Relaxed surfaces of AgAsTeO6 (P312)

Miller indices refer to the conventional cell with roughly a = 5.0 Å, c = 5.3 Å. A slab's termination, or an adsorbate's site, needn't be the most stable one. Unless it was free, the lattice is the bulk crystal's, which may come from another functional.

A (0001) slab (6 Ag, 6 As, 36 O and 6 Te atoms), relaxed in r2SCAN:
54
Lattice="5.0217 0 0 0 8.6978 0 0 0 30.3272" pbc="T T F"
Ag 0.002 0.002 7.579
O 4.102 1.704 8.787
O 1.498 2.717 8.798
O 4.414 4.282 8.817
O 1.601 6.048 8.783
O 4.009 7.042 8.772
O 1.962 8.653 8.753
As 0.011 2.918 9.85
Te 0.011 5.778 9.843
As 2.505 7.229 9.844
Te 2.504 1.472 9.862
O 0.888 1.654 10.911
O 3.522 2.728 10.92
O 0.63 4.293 10.932
O 3.417 6.029 10.901
O 0.987 7.103 10.893
O 3.128 8.637 10.878
Ag 2.525 4.355 12.51
Ag 5.011 8.691 12.512
O 4.123 1.672 14.107
O 1.513 2.734 14.108
O 4.409 4.29 14.108
O 1.611 6.022 14.106
O 4.021 7.081 14.106
O 1.899 8.64 14.106
Te 2.511 1.449 15.163
As 0.001 2.899 15.164
Te 0 5.798 15.164
As 2.51 7.247 15.163
O 0.9 1.673 16.221
O 3.511 2.732 16.221
O 0.612 4.291 16.221
O 3.409 6.021 16.22
O 0.998 7.083 16.219
O 3.124 8.639 16.219
Ag 5.008 0.006 17.818
Ag 2.521 4.342 17.815
O 4.116 1.68 19.426
O 1.524 2.754 19.434
O 4.404 4.288 19.449
O 1.623 6.003 19.416
O 4.011 7.077 19.408
O 1.881 8.642 19.396
Te 2.499 1.429 20.484
As 0.006 2.88 20.483
Te 0.006 5.82 20.466
As 2.5 7.267 20.478
O 0.909 1.699 21.544
O 3.43 6.053 21.54
O 1.013 7.066 21.529
O 3.118 8.631 21.51
O 3.524 2.693 21.555
O 0.549 4.304 21.574
Ag 2.509 4.351 22.748

A (11-20) slab (5 Ag, 5 As, 30 O and 5 Te atoms), relaxed in r2SCAN:
45
Lattice="5.3091 0 0 0 8.6978 0 0 0 26.4421" pbc="T T F"
O 2.395 6.359 6.692
O 2.433 2.19 6.794
Ag 2.554 4.266 6.831
O 1.383 0.026 7.776
As 2.526 1.413 8.243
Te 2.5 7.263 8.255
O 3.715 0.047 8.532
O 3.702 2.576 9.116
O 3.661 6.032 9.197
O 1.521 1.667 9.714
O 1.502 6.987 9.858
O 1.64 4.405 10.086
Ag 5.259 0.02 10.691
Te 2.687 2.911 10.704
As 2.663 5.777 10.723
O 3.749 4.412 11.326
O 3.695 7.044 11.595
O 3.711 1.597 11.707
O 1.611 5.946 12.238
O 1.617 2.679 12.314
O 1.597 0.057 12.604
As 2.655 1.449 13.221
Ag 0 4.328 13.221
Te 2.655 7.251 13.221
O 3.712 0.057 13.838
O 3.692 2.679 14.128
O 3.698 5.946 14.204
O 1.598 1.597 14.735
O 1.614 7.044 14.847
O 1.56 4.412 15.116
Te 2.622 2.911 15.738
As 2.646 5.777 15.719
Ag 0.05 0.02 15.751
O 3.669 4.405 16.356
O 3.807 6.987 16.584
O 3.788 1.667 16.728
O 1.648 6.032 17.246
O 1.607 2.576 17.326
O 1.594 0.047 17.91
As 2.783 1.413 18.199
Te 2.809 7.263 18.187
O 3.926 0.026 18.667
O 2.876 2.19 19.648
Ag 2.755 4.266 19.611
O 2.914 6.359 19.751

A (10-11) slab (4 Ag, 4 As, 24 O and 4 Te atoms), relaxed in r2SCAN with the first 15 atoms held:
36
Lattice="5.0217 0 0 2.5108 6.8629 0 0 0 26.6526" pbc="T T F"
O 0.613 0.078 10.699
As 2.511 5.242 11.106
O 1.612 3.648 11.385
Ag 2.511 1.351 11.667
O 6.021 5.955 11.903
Te 5.022 4.323 12.227
O 4.409 2.551 12.724
O 3.41 5.282 12.724
O 1.511 1.564 13.929
O 5.634 4.185 14.063
As 5.022 2.486 14.47
O 4.123 0.892 14.749
Ag 2.511 5.458 15.031
O 3.51 3.199 15.268
Te 2.511 1.568 15.592
O 2.781 2.703 7.094
O 3.95 0.312 7.288
As 2.505 1.318 7.938
O 4.086 6.582 7.906
Ag 4.516 3.927 8.131
O 0.908 1.92 8.728
Te 4.985 0.249 8.868
O 6.931 5.313 9.361
O 3.386 1.219 9.506
O 4.023 4.315 10.57
O 5.923 2.522 16.104
O 4.374 6.674 16.125
O 6.525 5.653 17.189
O 3.108 1.431 17.458
As 5.024 6.595 17.846
O 4.175 4.953 18.071
Ag 5.323 2.746 18.43
O 0.986 0.346 18.734
Te 2.471 5.532 18.815
O 5.948 6.56 19.415
O 2.082 3.958 19.612

A (10-12) slab (10 Ag, 10 As, 60 O and 10 Te atoms), relaxed in r2SCAN with the first 36 atoms held:
90
Lattice="10.0433 0 0 0 10.1901 0 0 0 25.8195" pbc="T T F"
O 1.898 3.549 10.92
O 6.92 3.549 10.92
Te 2.511 5.386 11.037
Te 7.533 5.386 11.037
O 3.51 7.033 11.269
O 8.532 7.033 11.269
O 4.022 2.22 11.732
O 9.044 2.22 11.732
O 0.899 6.127 11.822
O 5.921 6.127 11.822
Ag 2.511 9.244 11.792
Ag 7.533 9.244 11.792
O 1.612 1.315 12.284
O 6.634 1.315 12.284
As 2.511 2.912 12.547
As 7.533 2.912 12.547
O 3.123 4.65 12.724
O 8.145 4.65 12.724
O 4.409 10.027 13.186
O 9.431 10.027 13.186
Te 0 1.674 13.302
Te 5.022 1.674 13.302
O 0.999 3.321 13.535
O 6.021 3.321 13.535
O 1.511 8.698 13.997
O 6.533 8.698 13.997
O 3.41 2.415 14.088
O 8.431 2.415 14.088
Ag 0 5.532 14.058
Ag 5.022 5.532 14.058
O 4.123 7.793 14.55
O 9.144 7.793 14.55
As 0 9.39 14.813
As 5.022 9.39 14.813
O 0.613 0.938 14.99
O 5.634 0.938 14.99
O 9.012 9.8 7.383
O 4.01 9.878 7.397
Ag 7.486 6.948 7.606
O 1.622 9.127 7.733
O 6.609 9.095 7.722
O 7.844 1.939 7.998
O 2.768 1.969 8.001
As 2.543 0.376 8.335
As 7.576 0.357 8.345
O 9.499 7.349 8.642
O 4.469 7.357 8.655
Te 0.035 9.219 8.844
Te 5.007 9.216 8.859
O 0.95 0.642 9.343
O 5.991 0.623 9.318
Ag 4.613 2.707 9.332
Ag 9.725 2.718 9.34
O 1.513 5.934 9.475
O 6.528 5.927 9.458
O 3.427 9.93 9.779
O 8.455 9.88 9.761
O 4.129 5.043 10.006
O 9.13 5.046 9.976
As 0.031 6.634 10.264
As 5.015 6.654 10.265
O 0.645 8.357 10.482
O 5.671 8.367 10.495
O 6.855 6.303 15.448
O 1.856 6.302 15.455
Te 2.481 8.144 15.57
Te 7.539 8.132 15.569
O 8.522 9.787 15.821
O 3.518 9.773 15.858
O 3.993 4.949 16.102
O 9.013 4.944 16.096
Ag 2.652 1.812 16.31
Ag 7.777 1.838 16.335
O 0.891 8.891 16.349
O 5.938 8.911 16.367
O 1.634 3.987 16.638
O 6.654 3.996 16.65
As 2.473 5.591 17.035
As 7.524 5.608 17.028
O 3.057 7.341 17.275
O 8.063 7.339 17.273
Te 4.963 4.251 17.575
Te 9.993 4.285 17.59
O 4.629 2.513 17.887
O 9.671 2.543 17.9
O 0.985 5.83 18.101
O 6.001 5.817 18.122
Ag 5.06 7.924 18.236
O 3.427 5.027 18.49
O 8.431 5.02 18.485

A (11-22) slab (6 Ag, 6 As, 36 O and 6 Te atoms), relaxed in r2SCAN:
54
Lattice="7.3078 0 0 0 8.6978 0 0 0 24.0826" pbc="T T F"
O 0.496 1.792 7.041
O 2.731 4.413 6.957
O 0.569 6.707 6.99
O 3.253 6.891 7.42
O 3.347 1.758 7.51
Te 1.769 2.875 7.708
Ag 5.637 4.38 7.656
As 1.754 5.802 7.68
O 0.616 4.356 8.149
Ag 7.132 8.528 8.176
O 4.879 0.062 8.923
O 5.074 2.696 9.235
As 3.71 1.461 9.288
O 5.105 5.97 9.282
Te 3.665 7.265 9.253
O 2.147 6.011 9.413
O 2.505 0.085 9.523
O 2.288 2.678 9.523
O 6.573 4.439 10.861
O 6.753 7.043 11.033
O 3.998 1.585 11.106
O 6.875 1.658 11.134
As 5.378 5.822 11.138
Te 5.414 2.918 11.158
Ag 1.739 4.363 11.238
O 3.996 7.053 11.152
O 4.193 4.415 11.382
O 0.983 0.066 12.701
Ag 3.437 0.014 12.844
As 7.106 1.473 12.944
O 1.18 2.704 12.931
O 5.609 6.007 12.949
Te 7.07 7.266 12.924
O 5.731 2.694 13.05
O 1.178 5.934 12.976
O 5.911 0.09 13.221
O 2.671 4.434 14.559
O 2.888 7.027 14.559
O 3.029 1.662 14.67
O 0.071 1.622 14.8
Te 1.511 2.916 14.83
As 1.466 5.809 14.795
O 0.102 7.045 14.848
O 0.297 4.411 15.16
O 4.56 0.007 15.933
Ag 5.352 4.179 15.907
Ag 6.847 0.032 16.426
As 3.423 1.453 16.403
Te 3.407 7.224 16.374
O 1.829 6.107 16.573
O 1.923 2.543 16.662
O 4.68 6.141 17.042
O 2.445 0.065 17.126
O 4.607 2.358 17.093

A (20-23) slab (8 Ag, 8 As, 48 O and 8 Te atoms), relaxed in r2SCAN with the first 27 atoms held:
72
Lattice="5.0217 0 0 2.5108 16.8214 0 0 0 26.3165" pbc="T T F"
O 4.022 3.107 11.318
Te 5.022 12.875 11.575
O 6.021 14.538 11.584
O 4.409 11.039 11.707
Ag 5.022 16.8 11.804
O 1.612 2.285 11.987
As 2.511 3.903 12.033
O 3.123 5.649 11.974
O 3.41 13.716 12.254
O 1.511 9.832 12.69
Te 5.022 2.778 12.948
O 0.999 4.441 12.957
O 4.409 0.942 13.08
Ag 5.022 6.702 13.177
O 5.634 12.373 13.346
O 4.123 9.009 13.36
As 5.022 10.627 13.405
O 3.41 3.618 13.626
O 4.022 16.556 14.063
Te 2.511 9.502 14.32
O 3.51 11.165 14.329
O 1.898 7.666 14.453
Ag 2.511 13.427 14.549
O 0.613 2.276 14.719
O 6.634 15.733 14.733
As 5.022 0.53 14.778
O 5.921 10.343 14.999
O 6.506 16.79 7.351
O 2.851 2.378 7.664
O 4.109 16.14 7.776
Ag 4.973 13.994 8.002
As 2.562 0.861 8.2
O 1.448 6.561 8.673
O 5.283 8.936 8.909
O 7.011 14.514 8.911
Te 2.521 16.414 8.894
Ag 4.691 3.42 8.972
O 0.967 1.241 9.117
O 4.088 5.864 9.157
As 5.021 7.42 9.498
O 3.424 0.366 9.701
O 4.013 13.209 9.932
Te 2.475 6.188 10.223
O 1.903 4.334 10.322
Ag 1.986 9.855 10.298
O 3.426 7.855 10.394
O 6.618 12.415 10.543
O 3.163 15.752 10.608
As 2.514 14.023 10.667
O 5.901 7.037 11.017
O 4.035 6.455 15.308
O 3.499 1.067 15.704
Te 5.001 16.214 15.72
O 4.351 14.374 15.772
Ag 2.794 3.322 16.017
O 1.683 5.591 16.02
As 2.531 7.238 16.14
O 3.112 8.987 16.105
O 0.891 0.256 16.358
O 6.476 13.09 16.597
Te 5.004 6.009 16.878
O 6.022 7.667 17.124
O 4.121 12.232 17.243
O 4.622 4.316 17.356
Ag 5.26 10.078 17.385
As 4.976 13.888 17.454
O 5.579 15.613 17.463
O 3.455 6.898 17.665
Te 2.445 12.649 18.154
O 3.472 14.244 18.466
O 2.129 10.943 18.659
O 5.902 13.46 18.959

A (21-33) slab (9 Ag, 9 As, 54 O and 9 Te atoms), relaxed in r2SCAN with the first 27 atoms held:
81
Lattice="7.3078 0 0 1.7254 13.1736 0 0 0 24.8563" pbc="T T F"
O 8.49 11.759 10.813
O 8.293 9.138 10.97
O 5.719 11.779 10.958
As 7.105 10.555 11.055
Ag 3.451 9.119 11.256
Te 7.105 7.684 11.457
O 5.916 9.216 11.526
O 1.251 6.412 11.634
O 5.65 6.412 11.634
O 1.182 3.145 12.017
O 0.985 0.524 12.174
O 5.719 3.165 12.162
As 7.105 1.941 12.259
Ag 3.451 0.505 12.46
O 5.916 0.602 12.73
Te 8.83 12.243 12.661
O 2.977 10.971 12.839
O 7.376 10.971 12.839
O 2.907 7.705 13.222
O 2.711 5.083 13.378
O 7.445 7.725 13.366
As 1.522 6.5 13.464
Ag 5.176 5.065 13.665
Te 1.522 3.629 13.865
O 7.642 5.161 13.935
O 2.977 2.357 14.043
O 7.376 2.357 14.043
O 4.388 8.608 7.121
O 2.168 10.962 7.064
O 4.871 11.132 7.291
O 2.194 5.978 7.516
As 3.388 10.064 7.696
Ag 7.306 8.707 7.802
O 2.418 2.292 7.945
O 5.04 6.022 8.036
Te 3.454 7.145 8.051
O 2.279 8.661 8.313
O 4.676 0.05 8.422
O 5.039 2.57 8.45
Ag 1.723 12.805 8.651
As 3.568 1.468 8.783
Ag 1.465 4.142 8.839
Te 5.301 11.737 9.058
O 6.807 10.504 9.209
O 2.38 0.04 9.265
O 3.85 10.443 9.39
O 6.74 7.217 9.599
O 6.598 4.578 9.717
As 5.384 5.981 9.849
O 3.949 7.196 9.884
Te 5.403 3.117 10.233
O 4.22 4.645 10.296
O 6.831 1.827 10.434
O 3.868 1.892 10.501
O 4.676 12.254 14.336
O 4.436 9.659 14.612
O 1.876 12.303 14.581
As 3.231 11.059 14.671
O 4.782 6.938 15.116
Te 3.259 8.197 15.069
O 2.048 9.718 15.177
O 1.818 6.912 15.256
O 4.678 3.646 15.476
O 4.507 1.06 15.736
O 1.879 3.637 15.798
Ag 7.011 9.645 15.805
As 3.294 2.446 15.862
Ag 6.958 1.153 16.108
Te 5.07 12.703 16.131
O 2.173 1.07 16.443
O 3.556 11.524 16.413
O 6.345 5.512 16.627
As 5.169 7.001 16.864
O 6.384 11.702 16.851
O 3.647 8.072 16.95
Ag 1.337 5.57 17.097
Te 5.221 4.079 17.245
O 6.338 8.027 17.381
O 3.667 2.95 17.589
O 4.215 5.685 17.774
O 6.521 3.023 17.896

A (20-23) slab (8 Ag, 8 As, 48 O and 8 Te atoms), relaxed in r2SCAN with the first 27 atoms held:
72
Lattice="5.0217 0 0 2.5108 16.8214 0 0 0 26.3165" pbc="T T F"
O 4.022 3.107 11.318
Te 5.022 12.875 11.575
O 6.021 14.538 11.584
O 4.409 11.039 11.707
Ag 5.022 16.8 11.804
O 1.612 2.285 11.987
As 2.511 3.903 12.033
O 3.123 5.649 11.974
O 3.41 13.716 12.254
O 1.511 9.832 12.69
Te 5.022 2.778 12.948
O 0.999 4.441 12.957
O 4.409 0.942 13.08
Ag 5.022 6.702 13.177
O 5.634 12.373 13.346
O 4.123 9.009 13.36
As 5.022 10.627 13.405
O 3.41 3.618 13.626
O 4.022 16.556 14.063
Te 2.511 9.502 14.32
O 3.51 11.165 14.329
O 1.898 7.666 14.453
Ag 2.511 13.427 14.549
O 0.613 2.276 14.719
O 6.634 15.733 14.733
As 5.022 0.53 14.778
O 5.921 10.343 14.999
O 4.051 0.099 7.441
O 2.845 2.428 7.87
O 4.176 16.191 7.855
As 2.59 0.851 8.32
O 1.429 6.575 8.689
Ag 4.78 3.256 8.882
Te 2.571 16.379 8.935
O 5.296 8.962 8.994
O 6.983 14.541 8.975
O 4.085 5.872 9.179
O 0.993 1.236 9.257
As 5.009 7.434 9.534
O 3.481 0.374 9.803
O 4.024 13.201 9.956
Te 2.467 6.192 10.22
Ag 2.045 9.992 10.183
O 1.885 4.336 10.345
O 3.406 7.864 10.418
O 6.633 12.382 10.606
As 2.537 14.011 10.626
O 3.19 15.755 10.677
O 5.891 7.015 11.048
O 4.026 6.404 15.299
O 3.51 1.046 15.749
Te 5.014 16.188 15.693
O 4.345 14.377 15.818
Ag 2.726 3.362 15.901
O 1.671 5.564 16.003
As 2.525 7.212 16.12
O 3.128 8.955 16.111
O 0.91 0.27 16.372
O 6.481 13.163 16.725
Te 4.997 5.977 16.871
O 6.015 7.628 17.122
Ag 5.056 9.964 17.219
O 4.075 12.208 17.313
O 4.667 4.299 17.432
As 4.938 13.826 17.506
O 5.504 15.675 17.509
O 3.445 6.859 17.654
O 1.737 10.786 18.301
Te 2.367 12.52 18.311
Ag 2.518 16.287 18.331
O 3.449 14.279 18.469
O 5.817 13.492 19.055

A (21-31) slab (7 Ag, 7 As, 42 O and 7 Te atoms), relaxed in r2SCAN with the first 27 atoms held:
63
Lattice="7.3078 0 0 1.3191 10.1043 0 0 0 25.9536" pbc="T T F"
O 3.594 5.504 10.903
O 5.298 2.262 11.082
As 7.105 2.669 11.093
O 3.504 0.093 11.223
O 1.603 2.934 11.402
Ag 6.901 6.586 11.354
Te 5.379 0.399 11.616
O 7.254 0.897 11.606
O 2.901 7.618 11.911
O 7.045 8.797 12.473
O 1.441 5.555 12.652
As 3.248 5.962 12.663
O 6.955 3.386 12.793
Ag 3.044 9.879 12.924
O 5.054 6.227 12.972
Te 1.522 3.692 13.186
O 3.397 4.19 13.176
O 5.033 0.807 13.481
O 1.869 1.986 14.043
O 4.892 8.848 14.222
As 6.698 9.255 14.233
O 3.098 6.679 14.363
Ag 5.176 3.068 14.495
O 8.505 9.52 14.542
O 6.848 7.483 14.746
Te 4.973 6.985 14.756
O 1.176 4.1 15.051
O 1.088 7.637 6.97
O 5.961 3.362 7.225
Ag 4.962 1.573 7.721
O 1.52 4.556 7.994
As 1.275 6.412 8.047
O 3.552 0.084 8.118
O 6.8 5.898 8.195
Ag 8.463 9.631 8.203
O 3.144 6.486 8.271
Te 7.053 4.032 8.507
O 7.465 2.285 9.304
O 3.09 9.061 9.628
As 4.903 9.433 9.59
O 1.271 6.949 9.772
O 5.098 7.693 9.902
O 6.776 9.684 9.873
Te 3.2 7.164 10.041
O 6.704 4.34 10.372
O 5.416 5.275 15.633
As 1.573 2.503 15.784
O 7.037 2.08 15.913
O 6.57 10.018 15.939
O 3.422 2.658 15.965
Te 7.152 0.222 16.267
O 1.715 0.665 16.259
O 4.576 7.328 16.641
As 5.032 5.599 17.355
O 1.572 3.102 17.501
Ag 4.79 9.715 17.518
O 5.318 3.783 17.676
Te 3.503 3.204 17.784
O 3.326 5.182 17.772
O 8.526 9.45 17.86
Ag 7.1 7.914 18.132
O 6.041 6.169 18.538
O 3.714 1.725 18.796

A (21-32) slab (16 Ag, 16 As, 96 O and 16 Te atoms), relaxed in r2SCAN with the first 54 atoms held:
144
Lattice="11.3602 0 0 -0.5227 14.6062 0 0 0 25.5987" pbc="T T F"
O 10.509 2.049 10.729
O 10.248 9.352 10.729
Te 10.12 0.159 10.927
O 8.201 0.437 10.855
Te 9.858 7.462 10.927
O 7.94 7.74 10.855
O 9.811 5.584 11.411
Ag 1.958 5.656 11.393
O 9.549 12.887 11.411
Ag 1.697 12.959 11.393
O 5.467 5.659 11.467
O 5.205 12.962 11.467
O 7.249 3.569 11.856
As 5.419 3.85 11.858
O 6.987 10.872 11.856
As 5.157 11.153 11.858
O 5.118 2.032 12.037
O 4.856 9.335 12.037
O 3.589 3.935 12.127
O 3.327 11.238 12.127
Te 3.199 2.044 12.324
O 1.28 2.322 12.252
Te 2.938 9.347 12.324
O 1.019 9.626 12.252
O 3.151 0.166 12.809
Ag 6.659 0.238 12.79
O 2.89 7.469 12.809
Ag 6.398 7.541 12.79
O 10.167 0.241 12.865
O 9.906 7.545 12.865
O 0.328 5.454 13.253
As 9.858 5.735 13.256
O 0.067 12.757 13.253
As 9.597 13.039 13.256
O 9.557 3.917 13.435
O 9.296 11.22 13.435
O 8.028 5.82 13.524
O 7.767 13.123 13.524
O 5.72 4.208 13.65
O 5.458 11.511 13.65
Te 7.639 3.93 13.722
Te 7.377 11.233 13.722
O 7.591 2.051 14.206
Ag 11.099 2.124 14.188
O 7.329 9.355 14.206
Ag 10.838 9.427 14.188
O 3.247 2.127 14.262
O 2.985 9.43 14.262
O 5.029 0.036 14.651
As 3.199 0.318 14.653
O 4.768 7.339 14.651
As 2.938 7.621 14.653
O 2.637 5.803 14.832
O 2.375 13.106 14.832
O 3.104 7.153 6.995
O 2.726 14.43 6.991
O 10.629 11.1 7.111
O 2.578 3.989 7.483
Ag 9.177 9.592 7.489
O 2.488 11.215 7.522
Ag 0.177 0.092 7.618
O 10.516 3.899 7.581
O 4.822 5.207 7.728
O 4.62 12.616 7.695
O 7.538 8.337 7.828
As 2.835 13.029 7.847
As 3.018 5.766 7.861
O 7.863 1.428 8.08
Te 0.694 11.073 8.228
O 0.976 12.972 8.247
Te 0.801 3.962 8.298
O 1.206 5.821 8.322
Ag 4.17 1.532 8.474
Ag 3.943 8.812 8.474
O 0.978 2.003 8.611
O 0.726 9.182 8.615
Ag 8.563 3.476 8.841
O 7.037 12.997 8.994
As 7.836 0.159 9.126
O 7.295 5.529 9.07
O 9.46 7.03 9.096
As 7.63 7.309 9.121
O 9.202 14.403 9.076
O 5.778 7.414 9.438
O 5.978 0.192 9.46
Te 5.363 5.545 9.52
Te 5.152 12.89 9.524
O 3.443 5.924 9.608
O 3.197 13.207 9.586
O 5.343 3.679 10.009
O 5.093 11.017 9.986
O 0.714 11.099 10.136
O 0.959 3.836 10.197
O 2.799 1.734 10.443
As 0.961 1.993 10.472
O 2.542 9.013 10.451
As 0.698 9.25 10.476
O 0.693 0.176 10.598
O 0.428 7.457 10.663
O 1.365 0.404 14.92
O 1.104 7.691 14.98
Te 0.722 5.794 15.109
O 10.164 6.06 15.063
Te 0.474 13.13 15.113
O 9.905 13.37 15.058
O 0.75 3.869 15.492
O 0.494 11.203 15.587
O 7.745 4.014 15.684
O 7.453 11.292 15.697
O 9.52 1.834 15.902
O 9.239 9.168 15.93
As 7.385 9.497 16.04
As 7.705 2.223 16.052
O 7.347 0.414 16.205
O 7.141 7.652 16.183
O 3.51 0.711 16.441
Ag 4.118 4.168 16.355
Te 5.421 0.474 16.467
O 5.846 2.343 16.47
Te 5.211 7.629 16.462
O 3.277 7.967 16.466
O 5.584 9.515 16.491
O 0.665 5.749 17.037
Ag 8.789 6.013 17.006
Ag 8.545 13.33 17.022
O 0.385 13.139 17.055
O 0.542 2.009 17.283
As 0.882 3.816 17.28
O 0.199 9.447 17.406
As 0.453 11.328 17.373
O 5.175 6.136 17.47
Te 10.036 2 17.729
O 8.15 2.53 17.799
Te 9.674 9.361 17.759
O 7.794 9.774 17.829
O 2.378 3.884 17.938
Ag 1.515 7.679 17.943
O 4.963 13.919 17.86
O 10.556 3.881 18.049
O 10.092 11.286 17.993
Ag 3.24 12.701 18.09
O 1.739 11.26 18.409
O 9.91 0.431 18.596
O 9.707 7.778 18.621

A (3-1-23) slab (9 Ag, 9 As, 54 O and 9 Te atoms), relaxed in r2SCAN with the first 29 atoms held:
81
Lattice="7.3078 0 0 -1.7254 13.1736 0 0 0 26.3544" pbc="T T F"
O 3.91 3.47 11.449
O -1.441 11.172 11.389
O 5.935 7.906 11.772
As 4.06 11.06 11.78
O 6.132 5.284 11.928
O 3.714 0.906 12.017
Ag 0.406 9.624 11.981
O 2.254 11.275 12.126
Te 4.06 8.189 12.182
O 5.866 2.558 12.593
O 2.185 8.029 12.653
As 4.06 2.446 12.984
O 4.21 12.465 12.976
O 4.407 9.844 13.133
Ag 0.406 1.01 13.185
O 1.988 5.465 13.222
O 2.254 2.661 13.33
Te 2.335 12.748 13.386
O 4.141 7.118 13.797
O 0.46 12.589 13.858
O 4.21 3.851 14.18
As 2.335 7.006 14.189
O 4.407 1.23 14.337
Ag 5.989 5.57 14.39
O 0.263 10.025 14.426
O 0.529 7.221 14.534
Te 2.335 4.134 14.59
O 2.416 11.677 15.002
O 0.46 3.975 15.062
O -0.196 9.038 7.295
O 1.583 11.038 7.384
O 1.357 6.644 7.676
Ag 3.493 10.315 8.273
As 0.311 10.497 8.286
O 5.817 10.87 8.446
O -0.015 0.454 8.51
Te 0.203 7.653 8.571
O 1.806 2.385 8.834
O 5.653 7.483 9.021
Ag 3.526 0.92 9.545
O 0.768 9.267 9.547
O 0.41 11.919 9.546
As 0.402 1.939 9.574
O 5.879 2.231 9.629
O 5.465 4.959 9.615
Te -1.458 12.277 9.808
O 0.287 6.627 10.244
O 3.944 12.094 10.226
Ag 2.14 5.038 10.626
As 5.793 6.487 10.573
O 0.394 3.372 10.764
O 3.72 9.534 10.808
O 0.646 0.708 10.869
O 3.974 6.714 10.923
Te 5.808 3.648 10.978
O 2.457 8.403 15.446
As 0.601 11.546 15.395
O 0.235 1.429 15.507
O 2.667 5.803 15.558
Ag 4.281 10.096 15.597
O -1.221 11.74 15.662
Te 0.547 8.701 15.786
O 5.988 8.421 16.129
O 2.413 3.045 16.2
As 0.61 2.942 16.581
O 0.67 12.937 16.642
O 0.887 10.342 16.746
Te 0.472 0.108 16.843
Ag 4.433 1.286 16.801
O 5.625 5.852 16.833
O 6.105 3.122 16.871
O 0.567 7.699 17.476
O 4.452 12.878 17.564
Ag 2.924 7.049 17.716
As 6.079 7.374 17.722
O 0.73 4.287 17.834
O 0.91 1.685 17.875
Te 6.173 4.558 18.211
O 4.783 8.126 18.415
O -0.734 6.235 19.071
O 5.021 3.834 19.35

A (2-1-12) slab (6 Ag, 6 As, 36 O and 6 Te atoms), relaxed in r2SCAN:
54
Lattice="7.3078 0 0 0 8.6978 0 0 0 25.8626" pbc="T T F"
O 1.605 4.388 7.335
O 3.16 1.961 7.427
O 3.367 6.378 7.749
Te 1.983 2.843 8.42
Ag 5.267 5.431 8.483
As 2.08 5.699 8.528
O 0.291 6.043 8.729
O 0.121 2.613 8.81
O 7.29 0.037 9.086
O 2.533 4.31 9.609
O 2.045 1.618 9.958
O 2.166 6.932 9.991
Ag 3.859 8.677 10.128
As 0.24 1.434 10.235
Te 0.302 7.264 10.278
O 5.718 1.593 10.558
O 5.694 7.01 10.608
O 5.449 4.418 10.826
O 0.551 0.066 11.464
O 0.336 2.691 11.587
O 0.285 5.933 11.687
Te 5.767 2.896 12
Ag 2.138 4.349 12.02
As 5.788 5.786 12.03
O 3.996 5.979 12.385
O 3.897 2.669 12.453
O 3.749 0.043 12.675
O 6.096 4.392 13.188
O 5.948 7.018 13.41
O 5.85 1.63 13.477
Ag 0.4 0 13.842
As 4.057 1.437 13.833
Te 4.079 7.245 13.863
O 2.253 1.584 14.175
O 2.202 7.039 14.275
O 1.987 4.415 14.399
O 4.397 0.069 15.037
O 4.152 2.661 15.254
O 4.128 5.942 15.305
Te 2.236 2.915 15.585
As 2.298 5.783 15.627
Ag 5.986 4.328 15.735
O 0.372 2.583 15.871
O 0.493 5.967 15.904
O 0.005 8.659 16.254
O 2.555 4.386 16.777
O 2.247 1.695 17.134
O 2.417 6.962 17.052
As 0.458 1.351 17.335
Ag 4.579 1.082 17.379
Te 0.555 7.192 17.442
O 6.479 2.029 18.114
O 6.685 6.31 18.436
O 0.933 0.04 18.528
